Relaxed crystal structures

GdNbN2 (R-3m), relaxed in r2SCAN:
{"group": "R-3m", "cell": {"a": 3.262, "c": 16.311}, "sites": [["Gd", "3a", 0, 0, 0], ["Nb", "3b", 0, 0, 0.5], ["N", "6c", 0, 0, 0.2395]]}

CrNbN (P4/nmm), no spin, relaxed in r2SCAN:
{"group": "P4/nmm", "origin": 2, "cell": {"a": 3.007, "c": 7.369}, "sites": [["Nb", "2c", 0.25, 0.25, 0.6786], ["Cr", "2c", 0.25, 0.25, 0.0855], ["N", "2c", 0.25, 0.25, 0.3624]]}

CuNb4N5 (P-6m2), relaxed in r2SCAN:
{"group": "P-6m2", "cell": {"a": 3.058, "c": 14.043}, "sites": [["N", "1a", 0, 0, 0], ["Nb", "2h", "1/3", "2/3", 0.1015], ["N", "2g", 0, 0, 0.1951], ["Nb", "2i", "2/3", "1/3", 0.2924], ["N", "2h", "1/3", "2/3", 0.3683], ["Cu", "1d", "1/3", "2/3", 0.5]]}

CuNb4N5 (P-6m2), no spin, relaxed in r2SCAN:
{"group": "P-6m2", "cell": {"a": 3.009, "c": 14.359}, "sites": [["N", "1a", 0, 0, 0], ["Nb", "2h", "1/3", "2/3", 0.0992], ["N", "2g", 0, 0, 0.1926], ["Nb", "2i", "2/3", "1/3", 0.2938], ["N", "2g", 0, 0, 0.3721], ["Cu", "1b", 0, 0, 0.5]]}

NiNb3N2 (P-6m2), relaxed in r2SCAN:
{"group": "P-6m2", "cell": {"a": 2.987, "c": 9.544}, "sites": [["Nb", "1a", 0, 0, 0], ["N", "2h", "1/3", "2/3", 0.1425], ["Nb", "2i", "2/3", "1/3", 0.2866], ["Ni", "1b", 0, 0, 0.5]]}

Nb3N2 (P63/mmc), no spin, relaxed in r2SCAN:
{"group": "P6_3/mmc", "cell": {"a": 3.019, "c": 15.724}, "sites": [["Nb", "2c", "1/3", "2/3", 0.25], ["Nb", "4f", "1/3", "2/3", 0.9221], ["N", "4e", 0, 0, 0.1634]]}

NbTcN (P4/nmm), no spin, relaxed in r2SCAN:
{"group": "P4/nmm", "origin": 2, "cell": {"a": 3.048, "c": 7.76}, "sites": [["Nb", "2c", 0.25, 0.25, 0.6637], ["Tc", "2c", 0.25, 0.25, 0.1036], ["N", "2c", 0.25, 0.25, 0.372]]}

NbVN (P4/nmm), no spin, relaxed in r2SCAN:
{"group": "P4/nmm", "origin": 2, "cell": {"a": 3.068, "c": 7.418}, "sites": [["Nb", "2c", 0.25, 0.25, 0.6727], ["V", "2c", 0.25, 0.25, 0.0843], ["N", "2c", 0.25, 0.25, 0.3616]]}

Nb2N (Pnnm), no spin, relaxed in r2SCAN:
{"group": "Pnnm", "cell": {"a": 4.92, "b": 5.422, "c": 3.028}, "sites": [["N", "2a", 0, 0, 0], ["Nb", "4g", 0.2419, 0.3381, 0]]}

Nb5MoN3 (Cm), relaxed in r2SCAN:
{"group": "Cm", "cell": {"a": 5.264, "b": 9.121, "c": 4.967, "beta": 90.5}, "sites": [["Mo", "2a", 0.333, 0, 0.249], ["Nb", "4b", 0.8425, 0.167, 0.2465], ["Nb", "2a", 0.6753, 0, 0.7497], ["Nb", "4b", 0.1799, 0.1637, 0.7497], ["N", "2a", 0.0099, 0, 0.0042], ["N", "4b", 0.0089, 0.334, 0.4946]]}
